Relaxed surfaces of TaCa2P3O12 (Fddd)

Miller indices refer to the conventional cell with roughly a = 9.6 Å, b = 28.8 Å, c = 6.0 Å. A slab's termination, or an adsorbate's site, needn't be the most stable one. Unless it was free, the lattice is the bulk crystal's, which may come from another functional.

A (010) slab (4 Ca, 24 O, 6 P and 2 Ta atoms), relaxed in r2SCAN:
36
Lattice="5.462 0 0 -2.2725 4.9668 0 0 0 28.6119" pbc="T T F"
O 0.374 2.134 7.482
O 2.815 2.833 7.482
Ca 0 0 8.098
P 1.595 2.483 8.272
O 1.852 1.19 9.202
O 1.338 3.776 9.202
O 4.457 1.172 9.792
O -1.267 3.795 9.792
Ta 2.731 0 10.586
P -1.136 2.483 10.599
O 3.086 2.04 11.405
O 0.104 2.927 11.405
O 1.256 0.347 11.947
O 1.934 4.619 11.947
P 0 0 12.848
Ca 1.595 2.483 13.18
O -0.28 1.229 13.666
O 3.469 3.738 13.666
O 2.451 1.229 14.946
O 0.738 3.738 14.946
Ca -1.136 2.483 15.432
P 2.731 0 15.764
O 3.987 0.347 16.665
O -0.797 4.619 16.665
O 0.355 2.04 17.207
O 2.835 2.927 17.207
Ta 0 0 18.026
P 1.595 2.483 18.013
O 1.726 1.172 18.82
O 1.463 3.795 18.82
O 4.583 1.19 19.41
O -1.393 3.776 19.41
P -1.136 2.483 20.339
Ca 2.731 0 20.514
O 3.105 2.134 21.13
O 0.084 2.833 21.13

A (130) slab (16 Ca, 96 O, 24 P and 8 Ta atoms), relaxed in r2SCAN:
144
Lattice="5.9027 0 0 0 20.2768 0 0 0 27.9286" pbc="T T F"
O 5.03 8.576 7.606
O 5.299 18.714 7.606
O 5.567 5.445 7.734
O 4.762 15.584 7.734
O 4.953 2.384 7.848
O 5.377 12.523 7.848
O 1.12 9.858 8.542
O 3.307 19.996 8.542
O 3.289 4.374 8.712
O 3.334 6.615 8.7
P 0.089 8.75 8.734
O 1.138 14.513 8.712
O 1.093 16.753 8.7
P 4.338 18.888 8.734
Ca 2.968 1.991 8.848
P 4.407 5.487 8.752
Ca 1.459 12.13 8.848
P 0.02 15.625 8.752
O 1.036 7.414 8.891
Ca 3.162 8.948 8.939
O 3.391 17.553 8.891
Ca 1.265 19.087 8.939
P 5.861 2.305 9.021
P 4.469 12.444 9.021
O 0.868 1.104 9.056
O 0.952 3.544 9.078
Ta 1.403 5.519 9.052
O 3.559 11.242 9.056
O 3.475 13.682 9.078
Ta 3.024 15.657 9.052
O 5.321 5.519 10.025
O 5.009 15.657 10.025
O 5.234 8.875 10.056
O 5.095 19.014 10.056
O 4.915 2.314 10.321
O 5.415 12.453 10.321
O 1.955 5.511 10.912
O 2.472 15.65 10.912
O 2.49 2.313 11.131
O 1.937 12.451 11.131
O 2.412 9.29 11.205
O 2.015 19.428 11.205
O 3.807 6.8 12.046
O 0.62 16.939 12.046
O 0.412 3.511 12.235
O 3.894 4.333 12.172
P 2.947 5.579 12.179
Ca 4.478 9.055 12.197
O 4.015 13.649 12.235
O 0.533 14.472 12.172
P 1.48 15.718 12.179
Ca 5.852 19.194 12.197
O 0.407 1.221 12.321
Ta 4.404 2.337 12.28
P 1.448 2.365 12.276
Ca 5.877 5.826 12.345
O 4.02 11.359 12.321
Ta 0.023 12.475 12.28
P 2.979 12.503 12.276
Ca 4.453 15.964 12.345
O 3.877 0.389 12.406
P 1.522 9.268 12.414
O 0.55 10.528 12.406
P 2.905 19.407 12.414
O 0.64 8.056 12.532
O 3.787 18.194 12.532
O 2.484 2.415 13.42
O 2.043 5.569 13.371
O 1.943 12.553 13.42
O 2.384 15.707 13.371
O 2.478 9.344 13.68
O 1.949 19.482 13.68
O 4.901 2.393 14.248
O 5.429 12.532 14.248
O 4.894 9.323 14.509
O 5.436 19.461 14.509
O 5.336 6.169 14.557
O 4.994 16.307 14.557
O 0.836 3.682 15.397
O 3.591 13.82 15.397
O 0.925 1.21 15.523
P 5.857 2.469 15.515
O 3.502 11.348 15.523
P 4.473 12.608 15.515
O 3.359 0.378 15.607
Ca 1.502 5.912 15.584
Ta 2.975 9.401 15.649
O 1.068 10.516 15.607
Ca 2.925 16.05 15.584
Ta 1.452 19.539 15.649
Ca 2.901 2.682 15.731
P 4.431 6.158 15.75
O 1.064 8.226 15.694
P 0.027 9.373 15.653
Ca 1.526 12.82 15.731
P 5.899 16.296 15.75
O 3.363 18.365 15.694
P 4.4 19.511 15.653
O 3.484 7.404 15.756
O 0.943 17.543 15.756
O 3.572 4.937 15.882
O 0.855 15.076 15.882
O 4.967 2.448 16.723
O 5.363 12.586 16.723
O 4.889 9.425 16.797
O 5.441 19.563 16.797
O 5.423 6.226 17.017
O 4.907 16.365 17.017
O 2.463 9.423 17.608
O 1.964 19.562 17.608
O 2.144 2.862 17.872
O 2.058 6.218 17.904
O 2.283 13.001 17.872
O 2.369 16.357 17.904
O 3.82 0.495 18.873
Ta 0.072 6.219 18.877
O 0.524 8.193 18.851
P 1.518 9.432 18.908
O 0.607 10.633 18.873
Ta 4.355 16.357 18.877
O 3.903 18.332 18.851
P 2.909 19.571 18.908
Ca 4.216 2.789 18.989
O 0.44 4.323 19.038
Ca 0.211 12.927 18.989
O 3.988 14.462 19.038
Ca 4.411 9.746 19.081
Ca 0.016 19.885 19.081
P 1.386 2.988 19.194
O 4.045 5.123 19.229
P 2.972 6.251 19.176
O 4.089 7.363 19.217
P 3.041 13.126 19.194
O 0.382 15.261 19.229
P 1.455 16.389 19.176
O 0.338 17.501 19.217
O 0.355 1.88 19.387
O 4.072 12.018 19.387
O 2.425 9.353 20.081
O 2.002 19.491 20.081
O 1.811 6.292 20.194
O 2.616 16.431 20.194
O 2.348 3.162 20.322
O 2.079 13.3 20.322
